Relaxed structures: amorphous Al0.8Zr0.2O1.37N0.15 on 4H-SiC

The learned potential PET-MAD made the insulator by melting and quenching. DFT then relaxed each cell, the stacks only partly.

A periodic stack with two interfaces, and hydrogen caps where the channel is cut (Al36C120H24N8O72Si120Zr9), relaxed in r2SCAN:
389
Lattice="9.2284 5.328 0 -9.2284 5.328 0 0 0 44.8382" pbc="T T T"
Si 1.534 2.609 0.031
Si -1.569 2.684 0.035
Si -6.172 5.324 0.043
Si -0.023 5.318 0.016
Si 4.592 7.967 0.037
Si -0.016 10.646 0.021
Si 3.068 5.305 0.051
C -4.595 4.45 0.54
C -0.012 1.774 0.618
C 1.529 4.403 0.614
C 4.614 4.437 0.61
C -1.547 4.454 0.643
C -6.14 7.099 0.597
C -3.081 7.109 0.593
C -0.006 7.098 0.597
C 3.055 7.082 0.649
C 6.133 7.105 0.641
C 7.682 4.437 0.651
C 1.53 9.767 0.653
Si -0.001 1.775 2.516
Si -4.604 4.444 2.486
Si -1.544 4.448 2.513
Si 1.535 4.429 2.521
Si 4.619 4.438 2.505
Si 7.687 4.438 2.517
Si -6.148 7.103 2.51
Si -3.076 7.104 2.488
Si -0.003 7.104 2.501
Si 3.072 7.097 2.525
Si 6.146 7.101 2.519
Si 1.534 9.765 2.524
C -1.538 0.888 3.142
C 1.538 0.888 3.142
C -6.152 3.552 3.142
C -3.076 3.552 3.142
C 0 3.552 3.142
C 3.076 3.552 3.142
C 6.152 3.552 3.142
C -4.614 6.216 3.142
C -1.538 6.216 3.142
C 1.538 6.216 3.142
C 4.614 6.216 3.142
C 0 8.88 3.142
Si -1.538 0.888 5.036
Si 1.538 0.888 5.036
Si -6.152 3.552 5.036
Si -3.076 3.552 5.036
Si 0 3.552 5.036
Si 3.076 3.552 5.036
Si 6.152 3.552 5.036
Si -4.614 6.216 5.036
Si -1.538 6.216 5.036
Si 1.538 6.216 5.036
Si 4.614 6.216 5.036
Si 0 8.88 5.036
C -3.076 1.776 5.666
C 0 1.776 5.666
C 3.076 1.776 5.666
C -7.69 4.44 5.666
C -4.614 4.44 5.666
C -1.538 4.44 5.666
C 1.538 4.44 5.666
C 4.614 4.44 5.666
C 7.69 4.44 5.666
C -3.076 7.104 5.666
C 0 7.104 5.666
C 3.076 7.104 5.666
Si -3.076 1.776 7.554
Si 0 1.776 7.554
Si 3.076 1.776 7.554
Si -7.69 4.44 7.554
Si -4.614 4.44 7.554
Si -1.538 4.44 7.554
Si 1.538 4.44 7.554
Si 4.614 4.44 7.554
Si 7.69 4.44 7.554
Si -3.076 7.104 7.554
Si 0 7.104 7.554
Si 3.076 7.104 7.554
C 0 0 8.178
C -4.614 2.664 8.178
C -1.538 2.664 8.178
C 1.538 2.664 8.178
C 4.614 2.664 8.178
C -6.152 5.328 8.178
C -3.076 5.328 8.178
C 0 5.328 8.178
C 3.076 5.328 8.178
C 6.152 5.328 8.178
C -1.538 7.992 8.178
C 1.538 7.992 8.178
Si 0 0 10.071
Si -4.614 2.664 10.071
Si -1.538 2.664 10.071
Si 1.538 2.664 10.071
Si 4.614 2.664 10.071
Si -6.152 5.328 10.071
Si -3.076 5.328 10.071
Si 0 5.328 10.071
Si 3.076 5.328 10.071
Si 6.152 5.328 10.071
Si -1.538 7.992 10.071
Si 1.538 7.992 10.071
C -3.076 1.776 10.702
C 0 1.776 10.702
C 3.076 1.776 10.702
C -7.69 4.44 10.702
C -4.614 4.44 10.702
C -1.538 4.44 10.702
C 1.538 4.44 10.702
C 4.614 4.44 10.702
C 7.69 4.44 10.702
C -3.076 7.104 10.702
C 0 7.104 10.702
C 3.076 7.104 10.702
H -3.076 1.776 11.772
H 0 1.776 11.772
H 3.076 1.776 11.772
H -7.69 4.44 11.772
H -4.614 4.44 11.772
H -1.538 4.44 11.772
H 1.538 4.44 11.772
H 4.614 4.44 11.772
H 7.69 4.44 11.772
H -3.076 7.104 11.772
H 0 7.104 11.772
H 3.076 7.104 11.772
H -3.076 1.776 15.632
H 0 1.776 15.632
H 3.076 1.776 15.632
H -7.69 4.44 15.632
H -4.614 4.44 15.632
H -1.538 4.44 15.632
H 1.538 4.44 15.632
H 4.614 4.44 15.632
H 7.69 4.44 15.632
H -3.076 7.104 15.632
H 0 7.104 15.632
H 3.076 7.104 15.632
C -3.076 1.776 16.702
C 0 1.776 16.702
C 3.076 1.776 16.702
C -7.69 4.44 16.702
C -4.614 4.44 16.702
C -1.538 4.44 16.702
C 1.538 4.44 16.702
C 4.614 4.44 16.702
C 7.69 4.44 16.702
C -3.076 7.104 16.702
C 0 7.104 16.702
C 3.076 7.104 16.702
Si 0 0 17.333
Si -4.614 2.664 17.333
Si -1.538 2.664 17.333
Si 1.538 2.664 17.333
Si 4.614 2.664 17.333
Si -6.152 5.328 17.333
Si -3.076 5.328 17.333
Si 0 5.328 17.333
Si 3.076 5.328 17.333
Si 6.152 5.328 17.333
Si -1.538 7.992 17.333
Si 1.538 7.992 17.333
C 0 0 19.227
C -4.614 2.664 19.227
C -1.538 2.664 19.227
C 1.538 2.664 19.227
C 4.614 2.664 19.227
C -6.152 5.328 19.227
C -3.076 5.328 19.227
C 0 5.328 19.227
C 3.076 5.328 19.227
C 6.152 5.328 19.227
C -1.538 7.992 19.227
C 1.538 7.992 19.227
Si -3.076 1.776 19.85
Si 0 1.776 19.85
Si 3.076 1.776 19.85
Si -7.69 4.44 19.85
Si -4.614 4.44 19.85
Si -1.538 4.44 19.85
Si 1.538 4.44 19.85
Si 4.614 4.44 19.85
Si 7.69 4.44 19.85
Si -3.076 7.104 19.85
Si 0 7.104 19.85
Si 3.076 7.104 19.85
C -3.076 1.776 21.738
C 0 1.776 21.738
C 3.076 1.776 21.738
C -7.69 4.44 21.738
C -4.614 4.44 21.738
C -1.538 4.44 21.738
C 1.538 4.44 21.738
C 4.614 4.44 21.738
C 7.69 4.44 21.738
C -3.076 7.104 21.738
C 0 7.104 21.738
C 3.076 7.104 21.738
Si -1.538 0.888 22.369
Si 1.538 0.888 22.369
Si -6.152 3.552 22.369
Si -3.076 3.552 22.369
Si 0 3.552 22.369
Si 3.076 3.552 22.369
Si 6.152 3.552 22.369
Si -4.614 6.216 22.369
Si -1.538 6.216 22.369
Si 1.538 6.216 22.369
Si 4.614 6.216 22.369
Si 0 8.88 22.369
C -1.538 0.888 24.262
C 1.538 0.888 24.262
C -6.152 3.552 24.262
C -3.076 3.552 24.262
C 0 3.552 24.262
C 3.076 3.552 24.262
C 6.152 3.552 24.262
C -4.614 6.216 24.262
C -1.538 6.216 24.262
C 1.538 6.216 24.262
C 4.614 6.216 24.262
C 0 8.88 24.262
Si -3.072 1.776 24.93
Si -0.011 1.778 24.894
Si -7.689 4.441 24.873
Si -4.611 4.436 24.886
Si -1.54 4.439 24.903
Si 1.537 4.44 24.901
Si 4.618 4.443 24.903
Si 7.691 4.441 24.892
Si -6.145 7.1 24.886
Si -3.073 7.103 24.89
Si 0.001 7.101 24.882
Si 3.079 7.101 24.887
C -0.015 1.78 26.781
C -7.682 4.448 26.763
C -4.608 4.426 26.766
C 1.537 4.435 26.801
C 4.627 4.447 26.797
C -1.543 4.451 26.789
C -6.13 7.094 26.785
C -3.067 7.105 26.769
C 0.016 7.099 26.765
C 3.082 7.103 26.773
C -1.521 9.77 26.777
C -3.065 1.778 26.867
Si 1.547 7.991 27.338
Si 0.009 0.009 27.359
Si 1.543 2.644 27.363
Si -6.13 5.312 27.375
Si -3.088 5.329 27.423
Si -0.008 5.325 27.4
Si 3.079 5.327 27.446
Si -4.594 7.999 27.374
Si -1.52 7.987 27.407
Si 4.607 7.987 27.417
Si -1.524 2.705 27.519
Si 6.18 5.313 27.471
O 1.545 2.516 28.977
O -6.151 5.127 29.043
O -4.51 8.013 29.047
O 1.566 8.062 29.027
O 6.306 5.178 29.104
O -9.142 5.284 29.056
N -3.206 5.34 29.142
O -0.088 5.437 29.063
N 3.125 5.419 29.143
N -1.514 7.982 29.124
O 4.457 8.066 29.091
N -1.379 2.863 29.233
Al -7.596 4.416 29.945
Al -3.116 7.115 29.953
Al -4.631 4.361 30.062
Al 3.229 7.023 30.098
Al -1.571 9.738 30.061
Zr 0.16 2.153 30.322
Al -1.89 4.379 30.281
Zr 4.105 4.22 30.448
Zr -0.075 6.963 30.353
O -6.14 3.592 31.004
O -2.936 8.756 31.012
O 0.083 9.04 30.992
O -1.782 6.125 31.233
O -7.607 5.812 31.29
O 4.262 6.091 31.349
O -4.527 6.496 31.343
O 1.734 6.841 31.337
O 2.287 3.063 31.404
O -3.34 4.117 31.394
O 8.081 5.842 31.425
O -0.262 3.744 31.6
Al -6.197 6.827 31.985
Al 0.396 10.253 32.3
Al -3.269 5.656 32.449
Al 2.432 8.063 32.439
O 4.265 3.81 32.622
Al 1.214 3.927 32.612
Al -3.285 8.654 32.712
Al 7.467 6.2 33.121
O 1.23 8.982 33.332
O 6.475 4.804 33.431
Zr 4.531 5.739 33.454
O -2.797 7.197 33.486
O 1.782 5.321 33.621
O -6.033 6.251 33.615
O 3.698 7.702 33.563
O -0.095 0.646 33.656
O -3.001 1.92 33.741
O 1.454 2.863 34.007
O -3.84 4.885 33.97
Al -4.082 3.19 34.236
Al 0.907 1.409 34.942
Al 2.634 3.81 35.042
O -0.74 5.913 35.04
O 4.014 4.91 35.117
Al 0.979 5.931 35.102
Al 0.888 9.076 35.097
O -0.838 8.927 35.234
Zr -5.345 5.763 35.381
Zr -1.938 7.346 35.398
O -7.457 5.209 35.584
O 3.168 2.361 35.899
O -4.562 3.339 35.921
O 1.39 7.513 35.94
O -0.228 1.996 36.045
O 1.501 4.641 36.165
O -3.735 6.894 36.284
Al -4.155 2.513 37.381
Al -4.979 7.758 37.417
Al -0.79 1.948 37.625
Al 1.036 7.504 37.73
O -2.439 2.622 37.942
Al 1.526 4.292 37.86
O -5.641 6.209 37.939
O -0.722 7.737 37.877
O 3.176 3.776 38.204
O 5.658 3.418 38.342
O 4.353 6.435 38.334
O -0.697 0.43 38.453
O 0.233 3.253 38.514
O 1.22 5.908 38.554
O -4.582 3.668 38.696
O 2.124 8.469 38.718
Al 4.502 4.713 38.907
Zr -6.394 5.145 39.45
Zr -1.815 8.233 39.444
Al -3.042 3.361 39.502
Al 3.657 7.735 39.693
Al -0.349 0.428 40.125
Al -0.266 3.552 40.18
Al 1.122 6.171 40.328
N -1.918 4.282 40.631
O -0.51 6.795 40.645
O 4.616 4.294 40.675
N -7.911 5.556 40.662
N 5.585 7.323 40.693
O -0.765 1.993 40.841
O 2.77 6.608 40.773
O -2.997 7.19 40.784
O -1.383 9.738 40.761
O -5.706 3.827 40.887
O 1.105 4.434 40.895
O -5.779 6.891 40.927
Al -4.491 7.928 41.423
Al -1.915 5.936 41.603
Al -2.206 2.643 41.71
Zr 4.674 5.998 41.935
Al -7.11 6.444 42.017
Al 3.028 8.886 42.502
Al 1.487 4.355 42.616
Al -1.479 9.759 42.555
O 1.61 2.605 43.118
O 4.598 2.708 43.148
N 6.218 5.354 43.093
O -2.803 5.496 43.1
O 0.093 5.208 43.217
O 2.958 5.189 43.203
O -6.306 5.267 43.194
O 9.14 5.293 43.23
O 4.392 7.905 43.216
O -1.522 8.123 43.189
O 1.664 8.087 43.209
O -1.648 2.757 43.287
Si -3.017 5.367 44.711
Si 6.158 5.337 44.818
Si -4.593 8.001 44.762
Si -1.544 7.996 44.819
Si 1.526 7.992 44.825

A periodic stack with two interfaces, and hydrogen caps where the channel is cut (Al36C120H24N8O72Si120Zr9), relaxed in r2SCAN:
389
Lattice="9.2284 5.328 0 -9.2284 5.328 0 0 0 44.7974" pbc="T T T"
Si -3.055 5.272 0.007
Si 6.156 5.304 -0.004
Si -4.601 7.987 0.016
Si 1.556 8.025 0.012
Si 1.556 2.632 0.06
Si -6.119 5.313 0.07
C -3.065 1.786 0.532
C 0.008 1.762 0.642
C -1.52 4.435 0.648
C 1.527 4.439 0.572
C 4.594 4.438 0.627
C -7.681 4.45 0.632
C -3.066 7.077 0.594
C 0.01 7.115 0.581
C 3.085 7.107 0.616
C -1.532 9.745 0.614
C -4.597 4.42 0.657
C -6.125 7.098 0.651
Si -3.074 1.78 2.48
Si -0.001 1.77 2.513
Si -7.693 4.442 2.511
Si -4.61 4.431 2.528
Si -1.533 4.438 2.517
Si 1.532 4.44 2.497
Si 4.608 4.438 2.512
Si -6.145 7.103 2.532
Si -3.073 7.099 2.503
Si -0.002 7.109 2.497
Si 3.081 7.106 2.51
Si -1.533 9.761 2.496
C -1.538 0.888 3.142
C 1.538 0.888 3.142
C -6.152 3.552 3.142
C -3.076 3.552 3.142
C 0 3.552 3.142
C 3.076 3.552 3.142
C 6.152 3.552 3.142
C -4.614 6.216 3.142
C -1.538 6.216 3.142
C 1.538 6.216 3.142
C 4.614 6.216 3.142
C 0 8.88 3.142
Si -1.538 0.888 5.036
Si 1.538 0.888 5.036
Si -6.152 3.552 5.036
Si -3.076 3.552 5.036
Si 0 3.552 5.036
Si 3.076 3.552 5.036
Si 6.152 3.552 5.036
Si -4.614 6.216 5.036
Si -1.538 6.216 5.036
Si 1.538 6.216 5.036
Si 4.614 6.216 5.036
Si 0 8.88 5.036
C -3.076 1.776 5.666
C 0 1.776 5.666
C 3.076 1.776 5.666
C -7.69 4.44 5.666
C -4.614 4.44 5.666
C -1.538 4.44 5.666
C 1.538 4.44 5.666
C 4.614 4.44 5.666
C 7.69 4.44 5.666
C -3.076 7.104 5.666
C 0 7.104 5.666
C 3.076 7.104 5.666
Si -3.076 1.776 7.554
Si 0 1.776 7.554
Si 3.076 1.776 7.554
Si -7.69 4.44 7.554
Si -4.614 4.44 7.554
Si -1.538 4.44 7.554
Si 1.538 4.44 7.554
Si 4.614 4.44 7.554
Si 7.69 4.44 7.554
Si -3.076 7.104 7.554
Si 0 7.104 7.554
Si 3.076 7.104 7.554
C 0 0 8.178
C -4.614 2.664 8.178
C -1.538 2.664 8.178
C 1.538 2.664 8.178
C 4.614 2.664 8.178
C -6.152 5.328 8.178
C -3.076 5.328 8.178
C 0 5.328 8.178
C 3.076 5.328 8.178
C 6.152 5.328 8.178
C -1.538 7.992 8.178
C 1.538 7.992 8.178
Si 0 0 10.071
Si -4.614 2.664 10.071
Si -1.538 2.664 10.071
Si 1.538 2.664 10.071
Si 4.614 2.664 10.071
Si -6.152 5.328 10.071
Si -3.076 5.328 10.071
Si 0 5.328 10.071
Si 3.076 5.328 10.071
Si 6.152 5.328 10.071
Si -1.538 7.992 10.071
Si 1.538 7.992 10.071
C -3.076 1.776 10.702
C 0 1.776 10.702
C 3.076 1.776 10.702
C -7.69 4.44 10.702
C -4.614 4.44 10.702
C -1.538 4.44 10.702
C 1.538 4.44 10.702
C 4.614 4.44 10.702
C 7.69 4.44 10.702
C -3.076 7.104 10.702
C 0 7.104 10.702
C 3.076 7.104 10.702
H -3.076 1.776 11.772
H 0 1.776 11.772
H 3.076 1.776 11.772
H -7.69 4.44 11.772
H -4.614 4.44 11.772
H -1.538 4.44 11.772
H 1.538 4.44 11.772
H 4.614 4.44 11.772
H 7.69 4.44 11.772
H -3.076 7.104 11.772
H 0 7.104 11.772
H 3.076 7.104 11.772
H -3.076 1.776 15.632
H 0 1.776 15.632
H 3.076 1.776 15.632
H -7.69 4.44 15.632
H -4.614 4.44 15.632
H -1.538 4.44 15.632
H 1.538 4.44 15.632
H 4.614 4.44 15.632
H 7.69 4.44 15.632
H -3.076 7.104 15.632
H 0 7.104 15.632
H 3.076 7.104 15.632
C -3.076 1.776 16.702
C 0 1.776 16.702
C 3.076 1.776 16.702
C -7.69 4.44 16.702
C -4.614 4.44 16.702
C -1.538 4.44 16.702
C 1.538 4.44 16.702
C 4.614 4.44 16.702
C 7.69 4.44 16.702
C -3.076 7.104 16.702
C 0 7.104 16.702
C 3.076 7.104 16.702
Si 0 0 17.333
Si -4.614 2.664 17.333
Si -1.538 2.664 17.333
Si 1.538 2.664 17.333
Si 4.614 2.664 17.333
Si -6.152 5.328 17.333
Si -3.076 5.328 17.333
Si 0 5.328 17.333
Si 3.076 5.328 17.333
Si 6.152 5.328 17.333
Si -1.538 7.992 17.333
Si 1.538 7.992 17.333
C 0 0 19.227
C -4.614 2.664 19.227
C -1.538 2.664 19.227
C 1.538 2.664 19.227
C 4.614 2.664 19.227
C -6.152 5.328 19.227
C -3.076 5.328 19.227
C 0 5.328 19.227
C 3.076 5.328 19.227
C 6.152 5.328 19.227
C -1.538 7.992 19.227
C 1.538 7.992 19.227
Si -3.076 1.776 19.85
Si 0 1.776 19.85
Si 3.076 1.776 19.85
Si -7.69 4.44 19.85
Si -4.614 4.44 19.85
Si -1.538 4.44 19.85
Si 1.538 4.44 19.85
Si 4.614 4.44 19.85
Si 7.69 4.44 19.85
Si -3.076 7.104 19.85
Si 0 7.104 19.85
Si 3.076 7.104 19.85
C -3.076 1.776 21.738
C 0 1.776 21.738
C 3.076 1.776 21.738
C -7.69 4.44 21.738
C -4.614 4.44 21.738
C -1.538 4.44 21.738
C 1.538 4.44 21.738
C 4.614 4.44 21.738
C 7.69 4.44 21.738
C -3.076 7.104 21.738
C 0 7.104 21.738
C 3.076 7.104 21.738
Si -1.538 0.888 22.369
Si 1.538 0.888 22.369
Si -6.152 3.552 22.369
Si -3.076 3.552 22.369
Si 0 3.552 22.369
Si 3.076 3.552 22.369
Si 6.152 3.552 22.369
Si -4.614 6.216 22.369
Si -1.538 6.216 22.369
Si 1.538 6.216 22.369
Si 4.614 6.216 22.369
Si 0 8.88 22.369
C -1.538 0.888 24.262
C 1.538 0.888 24.262
C -6.152 3.552 24.262
C -3.076 3.552 24.262
C 0 3.552 24.262
C 3.076 3.552 24.262
C 6.152 3.552 24.262
C -4.614 6.216 24.262
C -1.538 6.216 24.262
C 1.538 6.216 24.262
C 4.614 6.216 24.262
C 0 8.88 24.262
Si 0 1.777 24.913
Si 3.063 1.773 24.912
Si -7.684 4.444 24.885
Si -4.615 4.436 24.889
Si -1.539 4.434 24.891
Si 1.539 4.439 24.892
Si 4.605 4.446 24.903
Si -3.079 7.109 24.881
Si 0.003 7.106 24.902
Si 3.072 7.101 24.883
Si 6.153 7.096 24.878
Si -1.529 9.77 24.902
C -3.098 7.12 26.747
C 6.146 7.075 26.749
C -0.006 1.786 26.828
C 3.037 1.775 26.829
C -4.608 4.421 26.806
C -1.55 4.425 26.797
C 1.53 4.446 26.78
C -7.66 4.455 26.769
C 4.581 4.458 26.809
C 0.004 7.112 26.799
C 3.061 7.113 26.759
C -1.507 9.78 26.803
Si -3.084 5.35 27.325
Si -1.58 2.626 27.432
Si 4.582 2.675 27.398
Si -9.169 5.332 27.426
Si -6.125 5.325 27.427
Si 0 5.324 27.379
Si 6.155 5.295 27.384
Si 3.022 5.366 27.44
Si 4.617 7.936 27.377
Si -1.552 8.008 27.44
Si 1.549 8.024 27.398
Si 1.503 2.711 27.485
O 4.469 2.65 28.991
O -0.107 5.306 29.039
O 6.201 5.252 29.041
O -3.05 5.441 29.019
O 4.649 7.703 29.008
O 1.738 8.21 29.036
O -1.721 2.42 29.073
O 1.332 2.918 29.135
O -5.985 5.222 29.137
O -8.861 5.346 29.073
O 2.745 5.532 29.074
N -1.608 7.945 29.121
Al -1.526 6.221 29.692
Al 6.031 6.844 29.979
Al -7.468 4.479 30.13
Al 2.891 7.127 30.142
Al -4.448 5.31 30.167
Al 1.405 4.613 30.316
Al -2.017 9.325 30.279
Zr -0.028 1.745 30.509
Al 4.291 2.927 30.658
O 1.384 6.367 31.043
N 7.451 6.117 31.099
O 2.891 8.71 31.105
O -3.681 4.088 31.201
O 4.46 6.636 31.159
O -0.046 3.622 31.329
O -4.619 6.626 31.325
O -7.877 5.767 31.409
O -1.407 6.062 31.42
N 5.757 3.759 31.516
N 2.959 3.993 31.451
O -0.627 8.841 31.494
Al -0.017 7.173 31.8
Al 4.503 5.095 32.035
Al -4.964 3.426 32.308
Zr -2.016 4.19 32.626
Zr 7.427 5.076 32.88
Al 2.33 3.46 33.101
Zr -3.625 7.364 33.172
O -3.618 2.968 33.412
O -5.828 4.542 33.354
O 5.441 5.508 33.509
O 1.106 2.238 33.567
O -2.811 5.647 33.578
O 0.149 6.958 33.576
Zr -7.385 5.559 33.664
O 3.69 2.484 33.789
O -1.595 1.524 33.929
O -2.169 8.551 33.871
O 0.121 9.863 33.998
O 2.184 4.943 34.063
O -0.596 4.15 34.308
Al -0.567 8.308 34.472
Al 0.564 5.51 34.554
Al 5.743 6.943 34.599
Al -0.279 2.4 34.701
O 4.148 6.788 35.502
Al 3.583 2.171 35.585
O -6.854 6.214 35.583
O -3.914 7.253 35.737
Al 2.923 5.548 35.773
O -0.766 7.848 36.112
O 3.086 3.735 36.245
N 1.149 6.052 36.206
O -0.074 1.699 36.299
O 6.44 6.932 36.282
Al 0.856 7.848 36.927
O 1.304 9.485 37.016
Al -8.008 5.926 37.146
Zr -2.503 7.158 37.184
Al 4.911 6.903 37.321
Al -1.545 1.481 37.551
O -1.414 5.53 37.698
O 3.494 5.796 37.692
Al 0.349 5.477 37.829
Al 2.91 4.131 37.955
O 2.424 1.609 38.136
O -4.207 3.194 38.097
O -1.922 8.643 38.297
O -1.411 3.047 38.461
O -3.82 6.215 38.536
O 0.89 7.067 38.541
O 1.188 4.055 38.556
O 6.122 5.983 38.606
N -0.175 0.748 38.695
O 4.307 3.625 38.903
Zr -2.921 4.307 39.002
Al 0.124 2.583 39.267
Zr -5.421 7.043 39.505
Zr -1.138 9.772 39.632
Al 5.101 5.068 39.719
Al 1.456 7.655 40.079
O 6.284 4.143 40.745
O -1.31 5.621 40.838
O 3.943 5.847 40.803
N 0.04 8.553 40.855
O -0.197 2.922 40.971
O -3.166 3.791 40.975
O 2.731 8.587 40.957
O 2.996 3.107 41.076
O -4.874 6.016 41.151
O -7.548 6.099 41.245
O 1.492 6.216 41.191
Al 2.672 4.796 41.483
Al -0.4 6.775 41.814
Al -1.512 4.17 41.892
Al 1.237 9.69 41.945
Al -4.422 4.516 42.114
Al 3.083 7.234 42.147
Al 0.287 1.716 42.236
Al -6.159 6.946 42.215
Al 6.149 3.574 42.409
N 0.075 0.047 43.036
O -4.825 2.822 43.073
O -1.217 2.776 43.145
O -0.23 5.433 43.119
O 2.996 5.531 43.131
O -1.664 7.902 43.052
O -4.565 7.984 43.128
O 1.681 2.483 43.211
O -3.037 4.999 43.179
O 6.092 5.103 43.204
O -5.923 5.357 43.219
O 1.653 8.109 43.157
Si -0.003 10.649 44.713
Si -4.624 2.68 44.756
Si -1.482 2.677 44.776
Si -0.03 5.34 44.752
Si 3.067 5.34 44.79
Si -1.539 7.975 44.755
